Relaxed crystal structures

LiBa3Ti5Ta3O21 (Cmc21), relaxed in r2SCAN:
{"group": "Cmc2_1", "cell": {"a": 15.805, "b": 9.075, "c": 11.613}, "sites": [["Li", "4a", 0, 0.0082, -0.0261], ["Ba", "4a", 0, 0.401, 0.0028], ["Ba", "8b", 0.2034, 0.1985, 0.5036], ["Ti", "4a", 0, 0.2511, 0.3404], ["Ti", "8b", 0.1251, 0.1254, 0.1652], ["Ti", "8b", 0.1291, 0.1225, 0.8487], ["Ta", "4a", 0, 0.2392, 0.6651], ["Ta", "8b", 0.1664, 0.5007, 0.7553], ["O", "4a", 0, 0.1937, 0.504], ["O", "4a", 0, 0.1922, 0.8326], ["O", "4a", 0, 0.2066, 0.1809], ["O", "8b", 0.084, 0.3964, 0.3568], ["O", "8b", 0.0826, 0.4004, 0.6546], ["O", "8b", 0.1039, 0.107, 0.681], ["O", "8b", 0.1027, 0.0992, 0.006], ["O", "8b", 0.1007, 0.0982, 0.3279], ["O", "8b", 0.1555, 0.3246, 0.8557], ["O", "8b", 0.1575, 0.3242, 0.1546], ["O", "8b", 0.241, 0.0723, 0.1568], ["O", "8b", 0.2429, 0.0717, 0.8603]]}

LiSr3Ti5Ta3O21 (Cmc21), relaxed in r2SCAN:
{"group": "Cmc2_1", "cell": {"a": 15.759, "b": 9.039, "c": 11.317}, "sites": [["Li", "4a", 0, 0.0101, -0.0343], ["Sr", "4a", 0, 0.4037, 0.003], ["Sr", "8b", 0.2056, 0.1908, 0.5035], ["Ti", "4a", 0, 0.2558, 0.341], ["Ti", "8b", 0.1271, 0.1284, 0.1644], ["Ti", "8b", 0.1324, 0.1246, 0.8488], ["Ta", "4a", 0, 0.2415, 0.6651], ["Ta", "8b", 0.1658, 0.5002, 0.7552], ["O", "4a", 0, 0.189, 0.5029], ["O", "4a", 0, 0.1965, 0.8356], ["O", "4a", 0, 0.2144, 0.178], ["O", "8b", 0.0828, 0.401, 0.3609], ["O", "8b", 0.0809, 0.4059, 0.6515], ["O", "8b", 0.1076, 0.1137, 0.6796], ["O", "8b", 0.1019, 0.0942, 0.0062], ["O", "8b", 0.1037, 0.1003, 0.3287], ["O", "8b", 0.1581, 0.3266, 0.8614], ["O", "8b", 0.1606, 0.3256, 0.1497], ["O", "8b", 0.2429, 0.0757, 0.1538], ["O", "8b", 0.2457, 0.0765, 0.8658]]}

LiBa3Zr5Nb3O21 (Cmc21), relaxed in r2SCAN:
{"group": "Cmc2_1", "cell": {"a": 16.346, "b": 9.415, "c": 12.116}, "sites": [["Li", "4a", 0, -0.0047, 0.0305], ["Ba", "4a", 0, 0.4021, 0.0063], ["Ba", "8b", 0.2038, 0.1982, 0.5094], ["Zr", "4a", 0, 0.2551, 0.347], ["Zr", "8b", 0.1267, 0.132, 0.1656], ["Zr", "8b", 0.1225, 0.1244, 0.8447], ["Nb", "4a", 0, 0.2627, 0.6633], ["Nb", "8b", 0.1712, 0.501, 0.7623], ["O", "4a", 0, 0.2032, 0.5113], ["O", "4a", 0, 0.2197, 0.8251], ["O", "4a", 0, 0.2103, 0.1809], ["O", "8b", 0.0856, 0.412, 0.3554], ["O", "8b", 0.0841, 0.3962, 0.6562], ["O", "8b", 0.0959, 0.0972, 0.6771], ["O", "8b", 0.0945, 0.1055, 0.005], ["O", "8b", 0.1039, 0.1059, 0.3347], ["O", "8b", 0.1632, 0.3288, 0.8526], ["O", "8b", 0.1593, 0.3397, 0.1548], ["O", "8b", 0.2462, 0.0763, 0.1554], ["O", "8b", 0.2454, 0.0749, 0.857]]}

LiBa3Zr5Ta3O21 (Cmc21), relaxed in r2SCAN:
{"group": "Cmc2_1", "cell": {"a": 16.31, "b": 9.416, "c": 12.133}, "sites": [["Li", "4a", 0, -0.0055, 0.026], ["Ba", "4a", 0, 0.4046, 0.0066], ["Ba", "8b", 0.2042, 0.1981, 0.5076], ["Zr", "4a", 0, 0.2554, 0.3471], ["Zr", "8b", 0.1266, 0.1325, 0.1657], ["Zr", "8b", 0.124, 0.1245, 0.846], ["Ta", "4a", 0, 0.2572, 0.6656], ["Ta", "8b", 0.1694, 0.4991, 0.7604], ["O", "4a", 0, 0.2054, 0.5117], ["O", "4a", 0, 0.2194, 0.8272], ["O", "4a", 0, 0.2107, 0.1806], ["O", "8b", 0.0857, 0.4115, 0.3556], ["O", "8b", 0.0838, 0.3966, 0.6597], ["O", "8b", 0.0947, 0.0997, 0.6779], ["O", "8b", 0.0956, 0.1026, 0.0055], ["O", "8b", 0.1036, 0.1055, 0.3342], ["O", "8b", 0.1634, 0.3291, 0.8544], ["O", "8b", 0.1591, 0.3393, 0.1546], ["O", "8b", 0.2463, 0.0765, 0.1559], ["O", "8b", 0.2459, 0.0746, 0.8558]]}

NaBa3Ti5Ta3O21 (Cmc21), relaxed in r2SCAN:
{"group": "Cmc2_1", "cell": {"a": 15.945, "b": 9.149, "c": 11.632}, "sites": [["Na", "4a", 0, 0.0075, -0.0198], ["Ba", "4a", 0, 0.4054, 0.0038], ["Ba", "8b", 0.2048, 0.1997, 0.5047], ["Ti", "4a", 0, 0.2558, 0.3393], ["Ti", "8b", 0.1272, 0.1278, 0.1674], ["Ti", "8b", 0.1317, 0.1239, 0.8476], ["Ta", "4a", 0, 0.2429, 0.6679], ["Ta", "8b", 0.1662, 0.5, 0.7553], ["O", "4a", 0, 0.2189, 0.5039], ["O", "4a", 0, 0.1973, 0.8351], ["O", "4a", 0, 0.2025, 0.1791], ["O", "8b", 0.0834, 0.3977, 0.3545], ["O", "8b", 0.0826, 0.4027, 0.6564], ["O", "8b", 0.1009, 0.1063, 0.6785], ["O", "8b", 0.1151, 0.1105, 0.006], ["O", "8b", 0.1014, 0.0966, 0.3299], ["O", "8b", 0.1573, 0.3252, 0.8535], ["O", "8b", 0.1582, 0.3238, 0.1566], ["O", "8b", 0.2413, 0.0715, 0.1588], ["O", "8b", 0.2441, 0.0746, 0.8585]]}

LiRa3Ti5Ta3O21 (Cmc21), relaxed in r2SCAN:
{"group": "Cmc2_1", "cell": {"a": 15.841, "b": 9.1, "c": 11.771}, "sites": [["Li", "4a", 0, 0.0075, -0.02], ["Ra", "4a", 0, 0.4022, 0.0031], ["Ra", "8b", 0.2036, 0.2003, 0.504], ["Ti", "4a", 0, 0.2483, 0.3396], ["Ti", "8b", 0.1246, 0.1242, 0.1657], ["Ti", "8b", 0.1274, 0.1217, 0.8487], ["Ta", "4a", 0, 0.2383, 0.6651], ["Ta", "8b", 0.1665, 0.501, 0.7557], ["O", "4a", 0, 0.1965, 0.5047], ["O", "4a", 0, 0.1909, 0.8315], ["O", "4a", 0, 0.203, 0.1819], ["O", "8b", 0.0842, 0.3946, 0.3544], ["O", "8b", 0.0832, 0.3981, 0.6566], ["O", "8b", 0.1019, 0.1041, 0.6817], ["O", "8b", 0.1035, 0.101, 0.0059], ["O", "8b", 0.0995, 0.0976, 0.3274], ["O", "8b", 0.1546, 0.3237, 0.853], ["O", "8b", 0.1562, 0.3236, 0.1569], ["O", "8b", 0.2402, 0.0708, 0.1585], ["O", "8b", 0.2417, 0.0701, 0.8574]]}

NaBa3Ti5Ta3O21 (Cmc21), relaxed in LDA:
{"group": "Cmc2_1", "cell": {"a": 15.75, "b": 9.028, "c": 11.464}, "sites": [["Na", "4a", 0, 0.0096, -0.0177], ["Ba", "4a", 0, 0.4069, 0.0033], ["Ba", "8b", 0.2056, 0.1988, 0.5047], ["Ti", "4a", 0, 0.2523, 0.3393], ["Ti", "8b", 0.1268, 0.1272, 0.1672], ["Ti", "8b", 0.1315, 0.123, 0.8476], ["Ta", "4a", 0, 0.2421, 0.6681], ["Ta", "8b", 0.1658, 0.5006, 0.7557], ["O", "4a", 0, 0.2164, 0.5035], ["O", "4a", 0, 0.195, 0.8367], ["O", "4a", 0, 0.2004, 0.1771], ["O", "8b", 0.0831, 0.3971, 0.3559], ["O", "8b", 0.0825, 0.4025, 0.6548], ["O", "8b", 0.1019, 0.1052, 0.6783], ["O", "8b", 0.1158, 0.1082, 0.0064], ["O", "8b", 0.1006, 0.0973, 0.3313], ["O", "8b", 0.1562, 0.325, 0.8555], ["O", "8b", 0.1578, 0.3245, 0.1545], ["O", "8b", 0.2415, 0.0731, 0.1587], ["O", "8b", 0.2444, 0.0744, 0.8603]]}

LiBa3Ti5Ta3O21 (Cmc21), relaxed in LDA:
{"group": "Cmc2_1", "cell": {"a": 15.613, "b": 8.96, "c": 11.429}, "sites": [["Li", "4a", 0, 0.0087, -0.0336], ["Ba", "4a", 0, 0.4008, 0.0024], ["Ba", "8b", 0.2037, 0.1978, 0.5035], ["Ti", "4a", 0, 0.2508, 0.3413], ["Ti", "8b", 0.124, 0.1244, 0.1651], ["Ti", "8b", 0.1295, 0.1221, 0.8494], ["Ta", "4a", 0, 0.2377, 0.6653], ["Ta", "8b", 0.1663, 0.5009, 0.7553], ["O", "4a", 0, 0.1904, 0.5038], ["O", "4a", 0, 0.1888, 0.8341], ["O", "4a", 0, 0.2073, 0.1799], ["O", "8b", 0.0842, 0.3961, 0.3593], ["O", "8b", 0.0823, 0.4007, 0.6537], ["O", "8b", 0.1054, 0.1074, 0.6809], ["O", "8b", 0.1015, 0.0969, 0.0067], ["O", "8b", 0.0996, 0.0979, 0.3291], ["O", "8b", 0.1548, 0.3245, 0.8581], ["O", "8b", 0.1575, 0.3239, 0.1536], ["O", "8b", 0.2409, 0.0733, 0.1566], ["O", "8b", 0.2432, 0.0705, 0.8635]]}

LiRa3Zr5Ta3O21 (Cmc21), relaxed in r2SCAN:
{"group": "Cmc2_1", "cell": {"a": 16.355, "b": 9.439, "c": 12.267}, "sites": [["Li", "4a", 0, -0.0047, 0.0239], ["Ra", "4a", 0, 0.4062, 0.007], ["Ra", "8b", 0.2036, 0.1996, 0.5077], ["Zr", "4a", 0, 0.2528, 0.3467], ["Zr", "8b", 0.1258, 0.1311, 0.1659], ["Zr", "8b", 0.1235, 0.1245, 0.8458], ["Ta", "4a", 0, 0.2551, 0.6659], ["Ta", "8b", 0.1692, 0.4997, 0.7603], ["O", "4a", 0, 0.2066, 0.512], ["O", "4a", 0, 0.2167, 0.8262], ["O", "4a", 0, 0.2073, 0.1815], ["O", "8b", 0.0864, 0.4077, 0.354], ["O", "8b", 0.0839, 0.3946, 0.6615], ["O", "8b", 0.0938, 0.0992, 0.6786], ["O", "8b", 0.097, 0.1028, 0.0053], ["O", "8b", 0.1022, 0.1031, 0.333], ["O", "8b", 0.1616, 0.33, 0.8528], ["O", "8b", 0.1575, 0.3384, 0.1563], ["O", "8b", 0.2454, 0.0741, 0.1581], ["O", "8b", 0.2452, 0.074, 0.8536]]}

NaRa3Ti5Ta3O21 (Cmc21), relaxed in r2SCAN:
{"group": "Cmc2_1", "cell": {"a": 15.967, "b": 9.167, "c": 11.783}, "sites": [["Na", "4a", 0, 0.0064, -0.0159], ["Ra", "4a", 0, 0.4058, 0.004], ["Ra", "8b", 0.2047, 0.2016, 0.505], ["Ti", "4a", 0, 0.2531, 0.3388], ["Ti", "8b", 0.1264, 0.1261, 0.1679], ["Ti", "8b", 0.1299, 0.1233, 0.8483], ["Ta", "4a", 0, 0.2416, 0.6676], ["Ta", "8b", 0.1665, 0.5006, 0.7557], ["O", "4a", 0, 0.2212, 0.5046], ["O", "4a", 0, 0.1943, 0.8339], ["O", "4a", 0, 0.1999, 0.1804], ["O", "8b", 0.0838, 0.3956, 0.3526], ["O", "8b", 0.0833, 0.4003, 0.6585], ["O", "8b", 0.0991, 0.1031, 0.6787], ["O", "8b", 0.1153, 0.1125, 0.0059], ["O", "8b", 0.0997, 0.0958, 0.3295], ["O", "8b", 0.1562, 0.3243, 0.8512], ["O", "8b", 0.157, 0.323, 0.1591], ["O", "8b", 0.2404, 0.0699, 0.1603], ["O", "8b", 0.2426, 0.0722, 0.8561]]}
